Relaxed crystal structures

CrZr2O6 (P-1), relaxed in r2SCAN+U+rVV10:
{"group": "P-1", "cell": {"a": 3.556, "b": 5.237, "c": 5.269, "alpha": 61.61, "beta": 89.94, "gamma": 89.61}, "sites": [["Cr", "1a", 0, 0, 0], ["Zr", "2i", 0.2554, 0.3327, 0.3363], ["O", "2i", 0.237, 0.3596, 0.9222], ["O", "2i", 0.2414, 0.7108, 0.3725], ["O", "2i", 0.2462, 0.9275, 0.7171]]}

ZrO2 (P-31m), no spin, relaxed in r2SCAN+U+rVV10:
{"group": "P-31m", "cell": {"a": 5.375, "c": 4.516}, "sites": [["Zr", "2c", "1/3", "2/3", 0], ["Zr", "1b", 0, 0, 0.5], ["O", "6k", 0.3317, 0, 0.2406]]}

Hf2WO6 (C2/m), relaxed in r2SCAN+U+rVV10:
{"group": "C2/m", "cell": {"a": 5.36, "b": 9.131, "c": 4.375, "beta": 90.49}, "sites": [["Hf", "4g", 0, 0.3343, 0], ["W", "2c", 0, 0, 0.5], ["O", "4i", 0.3373, 0, 0.245], ["O", "8j", 0.1644, 0.1621, 0.7539]]}

CrTi2O6 (P-31m), relaxed in r2SCAN+U+rVV10:
{"group": "P-31m", "cell": {"a": 4.939, "c": 4.218}, "sites": [["Cr", "1a", 0, 0, 0], ["Ti", "2d", "1/3", "2/3", 0.5], ["O", "6k", 0.3292, 0, 0.2553]]}

Ti2GeO6 (P-31m), relaxed in r2SCAN+U+rVV10:
{"group": "P-31m", "cell": {"a": 4.896, "c": 4.212}, "sites": [["Ge", "1a", 0, 0, 0], ["Ti", "2d", "1/3", "2/3", 0.5], ["O", "6k", 0.3271, 0, 0.2516]]}

CrTi2O6 (P-31m), relaxed in PBEsol:
{"group": "P-31m", "cell": {"a": 4.896, "c": 4.213}, "sites": [["Cr", "1a", 0, 0, 0], ["Ti", "2d", "1/3", "2/3", 0.5], ["O", "6k", 0.3257, 0, 0.2536]]}

Zr2WO6 (C2/m), relaxed in r2SCAN+U+rVV10:
{"group": "C2/m", "cell": {"a": 5.408, "b": 9.214, "c": 4.355, "beta": 90.33}, "sites": [["Zr", "4g", 0, 0.3343, 0], ["W", "2c", 0, 0, 0.5], ["O", "4i", 0.3358, 0, 0.2461], ["O", "8j", 0.164, 0.1605, 0.7528]]}
